Relaxed structures: ZnSc4As4S

A uniaxial stress strained ZnSc4As4S along [11-20]. Positive strain is tensile. Indices refer to the conventional cell of the ordered crystal (R3m). The atoms and the rest of the lattice relaxed, so that the only stress is the imposed one.

ZnSc4As4S (R3m), relaxed in r2SCAN (VASP):
{"group": "R3m", "cell": {"a": 4.205, "c": 52.384}, "sites": [["As", "3a", 0, 0, 0.149], ["As", "3a", 0, 0, 0.5516], ["As", "3a", 0, 0, 0.7465], ["As", "3a", 0, 0, 0.9539], ["S", "3a", 0, 0, 0.3476], ["Sc", "3a", 0, 0, 0.1997], ["Sc", "3a", 0, 0, 0.3947], ["Sc", "3a", 0, 0, 0.6023], ["Sc", "3a", 0, 0, 0.7971], ["Zn", "3a", 0, 0, 0.9997]]}

ZnSc4As4S (R3m), -0.5% uniaxial strain along [11-20], relaxed in r2SCAN (VASP):
{"group": "Cm", "cell": {"a": 7.302, "b": 4.184, "c": 17.659, "beta": 98.09}, "sites": [["As", "2a", 0.0459, 0, 0.1382], ["As", "2a", 0.2534, 0, 0.7604], ["As", "2a", 0.3518, 0.5, 0.5528], ["As", "2a", 0.4496, 0, 0.3451], ["S", "2a", 0.1519, 0.5, 0.9572], ["Sc", "2a", 0.1045, 0.5, 0.8159], ["Sc", "2a", 0.203, 0, 0.6087], ["Sc", "2a", 0.3008, 0.5, 0.4009], ["Sc", "2a", 0.3968, 0, 0.1931], ["Zn", "2a", 0.0001, 0, 0.0011]]}

ZnSc4As4S (R3m), -0.5% uniaxial strain along [11-20], relaxed in PBEsol (VASP):
{"group": "Cm", "cell": {"a": 7.196, "b": 4.124, "c": 17.672, "beta": 97.91}, "sites": [["As", "2a", 0.0449, 0, 0.1366], ["As", "2a", 0.2536, 0, 0.7601], ["As", "2a", 0.3511, 0.5, 0.5522], ["As", "2a", 0.4488, 0, 0.3443], ["S", "2a", 0.1535, 0.5, 0.9577], ["Sc", "2a", 0.1052, 0.5, 0.8175], ["Sc", "2a", 0.2027, 0, 0.6098], ["Sc", "2a", 0.3003, 0.5, 0.4018], ["Sc", "2a", 0.3964, 0, 0.1936], ["Zn", "2a", 0.0013, 0, 0.9998]]}

ZnSc4As4S (R3m), -1% uniaxial strain along [11-20], relaxed in r2SCAN (VASP):
{"group": "Cm", "cell": {"a": 7.32, "b": 4.163, "c": 17.686, "beta": 98.24}, "sites": [["As", "2a", 0.0455, 0, 0.1381], ["As", "2a", 0.2536, 0, 0.7603], ["As", "2a", 0.3524, 0.5, 0.5527], ["As", "2a", 0.4503, 0, 0.345], ["S", "2a", 0.152, 0.5, 0.9572], ["Sc", "2a", 0.1039, 0.5, 0.816], ["Sc", "2a", 0.2029, 0, 0.6088], ["Sc", "2a", 0.3007, 0.5, 0.401], ["Sc", "2a", 0.3958, 0, 0.1932], ["Zn", "2a", 0.0007, 0, 0.0011]]}

ZnSc4As4S (R3m), -1% uniaxial strain along [11-20], relaxed in PBEsol (VASP):
{"group": "Cm", "cell": {"a": 7.213, "b": 4.103, "c": 17.7, "beta": 98.01}, "sites": [["As", "2a", 0.0443, 0, 0.1365], ["As", "2a", 0.2539, 0, 0.7601], ["As", "2a", 0.3514, 0.5, 0.5521], ["As", "2a", 0.4493, 0, 0.3442], ["S", "2a", 0.1544, 0.5, 0.9577], ["Sc", "2a", 0.1047, 0.5, 0.8176], ["Sc", "2a", 0.2022, 0, 0.6099], ["Sc", "2a", 0.3, 0.5, 0.4019], ["Sc", "2a", 0.395, 0, 0.1937], ["Zn", "2a", 0.0027, 0, 0.9998]]}

ZnSc4As4S (R3m), -1.5% uniaxial strain along [11-20], relaxed in r2SCAN (VASP):
{"group": "Cm", "cell": {"a": 7.339, "b": 4.142, "c": 17.713, "beta": 98.41}, "sites": [["As", "2a", 0.0462, 0, 0.138], ["As", "2a", 0.2534, 0, 0.7602], ["As", "2a", 0.35, 0.5, 0.5526], ["As", "2a", 0.4479, 0, 0.3449], ["S", "2a", 0.1555, 0.5, 0.9572], ["Sc", "2a", 0.1033, 0.5, 0.8161], ["Sc", "2a", 0.1999, 0, 0.6088], ["Sc", "2a", 0.2978, 0.5, 0.4011], ["Sc", "2a", 0.3958, 0, 0.1933], ["Zn", "2a", 0.008, 0, 0.0012]]}

ZnSc4As4S (R3m), -1.5% uniaxial strain along [11-20], relaxed in PBEsol (VASP):
{"group": "Cm", "cell": {"a": 7.232, "b": 4.082, "c": 17.721, "beta": 98.0}, "sites": [["As", "2a", 0.0429, 0, 0.1363], ["As", "2a", 0.2545, 0, 0.76], ["As", "2a", 0.3515, 0.5, 0.552], ["As", "2a", 0.4505, 0, 0.344], ["S", "2a", 0.1558, 0.5, 0.9576], ["Sc", "2a", 0.1042, 0.5, 0.8177], ["Sc", "2a", 0.2012, 0, 0.61], ["Sc", "2a", 0.3, 0.5, 0.402], ["Sc", "2a", 0.3926, 0, 0.1938], ["Zn", "2a", 0.0047, 0, 0.9999]]}

ZnSc4As4S (R3m), -1.5% uniaxial strain along [11-20], other dimensions held, relaxed in r2SCAN (VASP):
{"group": "Cm", "cell": {"a": 7.283, "b": 4.142, "c": 17.629, "beta": 97.92}, "sites": [["As", "2a", 0.0444, 0, 0.1377], ["As", "2a", 0.2552, 0, 0.7603], ["As", "2a", 0.3527, 0.5, 0.5526], ["As", "2a", 0.4504, 0, 0.3448], ["S", "2a", 0.1524, 0.5, 0.9575], ["Sc", "2a", 0.105, 0.5, 0.8164], ["Sc", "2a", 0.2027, 0, 0.609], ["Sc", "2a", 0.3003, 0.5, 0.4012], ["Sc", "2a", 0.3943, 0, 0.1932], ["Zn", "2a", 0.0002, 0, 0.0008]]}

ZnSc4As4S (R3m), -1.5% uniaxial strain along [11-20], other dimensions held, relaxed in PBEsol (VASP):
{"group": "Cm", "cell": {"a": 7.178, "b": 4.082, "c": 17.644, "beta": 97.79}, "sites": [["As", "2a", 0.041, 0, 0.136], ["As", "2a", 0.2559, 0, 0.7601], ["As", "2a", 0.3511, 0.5, 0.552], ["As", "2a", 0.4511, 0, 0.3439], ["S", "2a", 0.1553, 0.5, 0.958], ["Sc", "2a", 0.1061, 0.5, 0.8179], ["Sc", "2a", 0.2015, 0, 0.6102], ["Sc", "2a", 0.3012, 0.5, 0.402], ["Sc", "2a", 0.3914, 0, 0.1938], ["Zn", "2a", 0.0032, 0, 0.9995]]}
